Relaxed structures: InOBr on GeS

In the stack, the two sheets are strained by up to about 3% to share a cell.

The stack (Br20Ge18In20O20S18), relaxed in r2SCAN+rVV10:
96
Lattice="8.3779 0 0 -1.4661 17.5363 0 0 0 25.852" pbc="T T F"
Ge 2.535 0.674 7.001
Ge 7.959 2.621 7.003
Ge 5 4.575 7.007
Ge 2.047 6.518 7.001
Ge 7.468 8.463 7.005
Ge 4.514 10.423 6.999
Ge 1.559 12.365 7.007
Ge 6.978 14.309 7.004
Ge 4.025 16.265 7.004
S 0.175 0.301 7.299
S 5.598 2.252 7.289
S 2.642 4.198 7.309
S -0.315 6.145 7.292
S 5.109 8.097 7.301
S 2.153 10.045 7.284
S -0.801 11.992 7.306
S 4.617 13.941 7.301
S 1.665 15.89 7.291
S 2.889 1.275 9.309
S -0.071 3.223 9.313
S 5.352 5.171 9.321
S 2.393 7.116 9.305
S -0.555 9.066 9.316
S 4.863 11.016 9.304
S 1.909 12.967 9.322
S -1.052 14.911 9.309
S 4.375 16.856 9.314
Ge 5.253 1.647 9.592
Ge 2.291 3.595 9.619
Ge 7.715 5.555 9.6
Ge 4.752 7.497 9.607
Ge 1.816 9.444 9.588
Ge 7.223 11.384 9.611
Ge 4.272 13.346 9.614
Ge 1.309 15.294 9.596
Ge 6.742 17.235 9.604
Br 1.91 1.044 12.932
Br 5.112 2.812 12.948
Br -0.053 4.546 12.947
Br 3.152 6.307 12.934
Br 6.358 8.062 12.935
Br 4.381 11.564 12.939
Br -0.787 13.328 12.937
Br 2.426 15.073 12.947
Br 5.615 16.827 12.94
Br 1.168 9.818 12.951
In 0.313 0.171 14.889
In 3.514 1.923 14.889
In 6.718 3.676 14.897
In 1.548 5.431 14.894
In 4.752 7.185 14.887
In -0.427 8.935 14.894
In 2.785 10.692 14.895
In 5.988 12.446 14.889
In 0.811 14.197 14.891
In 4.018 15.952 14.896
O 4.499 0.17 15.573
O 7.704 1.922 15.572
O 2.53 3.677 15.573
O 5.735 5.432 15.573
O 0.561 7.183 15.574
O 3.767 8.937 15.572
O 6.969 10.693 15.572
O 1.798 12.445 15.572
O 5.003 14.198 15.574
O -0.172 15.953 15.572
O 1.913 1.047 16.221
O 5.117 2.8 16.226
O -0.057 4.553 16.224
O 3.148 6.308 16.222
O 6.352 8.061 16.224
O 1.18 9.815 16.223
O 4.385 11.569 16.222
O -0.789 13.322 16.224
O 2.413 15.075 16.225
O 5.621 16.83 16.222
In 6.101 1.047 16.905
In 0.928 2.799 16.904
In 4.132 4.554 16.905
In 7.337 6.307 16.905
In 2.163 8.061 16.905
In 5.368 9.816 16.905
In 0.195 11.567 16.904
In 3.399 13.322 16.905
In 6.604 15.076 16.905
In 1.43 16.829 16.905
Br 4.499 0.17 18.853
Br 7.705 1.924 18.852
Br 2.53 3.677 18.852
Br 5.735 5.43 18.853
Br 0.561 7.185 18.853
Br 3.766 8.938 18.853
Br 6.972 10.692 18.853
Br 1.797 12.445 18.852
Br 5.002 14.198 18.853
Br -0.173 15.953 18.853
